Relaxed crystal structures

Mg5Te4Se (P3m1), relaxed in r2SCAN+rVV10:
{"group": "P3m1", "cell": {"a": 4.49, "c": 36.491}, "sites": [["Mg", "1a", 0, 0, 0], ["Mg", "1a", 0, 0, 0.1911], ["Mg", "1a", 0, 0, 0.3821], ["Mg", "1a", 0, 0, 0.5881], ["Mg", "1a", 0, 0, 0.794], ["Mg", "1b", "1/3", "2/3", 0.0878], ["Mg", "1b", "1/3", "2/3", 0.2788], ["Mg", "1b", "1/3", "2/3", 0.4851], ["Mg", "1b", "1/3", "2/3", 0.691], ["Mg", "1b", "1/3", "2/3", 0.897], ["Te", "1a", 0, 0, 0.1145], ["Te", "1a", 0, 0, 0.3056], ["Te", "1a", 0, 0, 0.5115], ["Te", "1a", 0, 0, 0.7175], ["Te", "1a", 0, 0, 0.9234], ["Te", "1b", "1/3", "2/3", 0.4085], ["Te", "1b", "1/3", "2/3", 0.6145], ["Te", "1b", "1/3", "2/3", 0.8205], ["Se", "1b", "1/3", "2/3", 0.0175], ["Se", "1b", "1/3", "2/3", 0.2086]]}

CsSb5Te8 (C2/m), relaxed in r2SCAN+rVV10:
{"group": "C2/m", "cell": {"a": 22.221, "b": 4.309, "c": 10.798, "beta": 103.01}, "sites": [["Cs", "2a", 0, 0, 0], ["Sb", "2d", 0, 0.5, 0.5], ["Sb", "4i", 0.1568, 0, 0.477], ["Sb", "4i", 0.2047, 0, 0.8468], ["Te", "4i", 0.0728, 0, 0.6683], ["Te", "4i", 0.2634, 0, 0.3371], ["Te", "4i", 0.336, 0, 0.9935], ["Te", "4i", 0.4139, 0, 0.6849]]}

SiTeS (C2/m), relaxed in r2SCAN+rVV10:
{"group": "C2/m", "cell": {"a": 12.083, "b": 5.968, "c": 5.456, "beta": 114.47}, "sites": [["Si", "4g", 0, 0.2338, 0], ["S", "4i", 0.0969, 0, 0.3143], ["Te", "4i", 0.3626, 0, 0.0996]]}

SiTeS (P-1), relaxed in r2SCAN+rVV10:
{"group": "P-1", "cell": {"a": 6.662, "b": 5.758, "c": 6.016, "alpha": 82.29, "beta": 117.38, "gamma": 69.39}, "sites": [["Si", "2i", 0.4997, 0.5004, 0.2669], ["Te", "2i", 0.2214, 0.4118, 0.8692], ["S", "2i", 0.3025, 0.8161, 0.3593]]}
